Relaxed point defects in LaNiSiGe2 (I4mm)

Each is one defect in a periodic cell, named by the atoms that it adds and removes. Nearby atoms may have rearranged, and its site needn't be the most stable one. Unless it was free, the lattice is the bulk crystal's, which may come from another functional.

One interstitial H atom (Ge4HLa2Ni2Si2), relaxed in LDA with the lattice free:
11
Lattice="4.358 4.3053 -0.0468 -8.712 -8.7156 9.4879 15.2438 10.924 -14.2066" pbc="T T T"
Ni 15.248 10.919 -10.858
La 13.039 8.736 -9.4
Ge 10.878 8.631 -7.092
Ni 8.704 4.43 -6.082
H 8.695 5.592 -5.069
Ge 6.535 4.349 -2.389
Ge 4.366 2.17 -2.343
La 0.026 0.017 0.064
Si 2.167 2.09 0.936
Ge -0.005 -2.122 2.313
Si -4.341 -4.378 5.641
